Relaxed point defects in LaPrNi8Ru2 (Pmmm)

Each is one defect in a periodic cell, named by the atoms that it adds and removes. Nearby atoms may have rearranged, and its site needn't be the most stable one. Unless it was free, the lattice is the bulk crystal's, which may come from another functional.

One interstitial H atom (HLa4Ni32Pr4Ru8, net moment 23.9 μB), relaxed in r2SCAN with the lattice free:
49
Lattice="-5.0952 0 -8.0431 5.0952 0 -8.0431 5.0952 -8.6948 0" pbc="T T T"
Ni 3.774 -6.49 -14.056
Ni 1.262 -2.202 -14.082
Ni 2.53 -7.286 -12.075
Ni 5.078 -5.792 -12.07
Pr 2.53 -4.365 -12.07
Ni -0.017 -2.938 -12.07
Ni 2.53 -1.444 -12.065
La -0.017 -0.018 -12.07
Ni 1.262 -6.528 -10.058
Ni 3.798 -6.528 -10.058
Ni 6.382 -6.49 -10.083
Ru -0.017 -4.365 -10.052
Ru 5.078 -4.365 -10.052
Ni -1.297 -2.202 -10.058
Ni 1.287 -2.24 -10.083
Ni 3.774 -2.24 -10.083
Ru -2.565 -0.018 -10.076
Ru 2.53 -0.018 -9.996
Ni 2.53 -7.334 -8.048
Ni 7.626 -7.015 -8.048
Ni -0.087 -5.818 -8.048
Ni 5.147 -5.818 -8.048
Pr 2.53 -4.481 -8.048
Pr -2.565 -4.249 -8.048
Ni 0.052 -2.912 -8.048
Ni 5.008 -2.912 -8.048
Ni 2.53 -1.715 -8.048
Ni -2.565 -1.396 -8.048
La 0.017 -0.018 -8.048
H 2.53 -0.018 -8.048
La 5.044 -0.018 -8.048
Ru 2.53 -0.018 -6.1
Ni 1.262 -6.528 -6.039
Ni 3.798 -6.528 -6.039
Ni 6.382 -6.49 -6.013
Ru -0.017 -4.365 -6.045
Ru 5.078 -4.365 -6.045
Ni -1.297 -2.202 -6.039
Ni 1.287 -2.24 -6.013
Ni 3.774 -2.24 -6.013
Ru -2.565 -0.018 -6.021
Ni 2.53 -7.286 -4.022
Ni 5.078 -5.792 -4.027
Pr 2.53 -4.365 -4.027
Ni -0.017 -2.938 -4.027
Ni 2.53 -1.444 -4.031
La -0.017 -0.018 -4.027
Ni 3.774 -6.49 -2.04
Ni 1.262 -2.202 -2.015
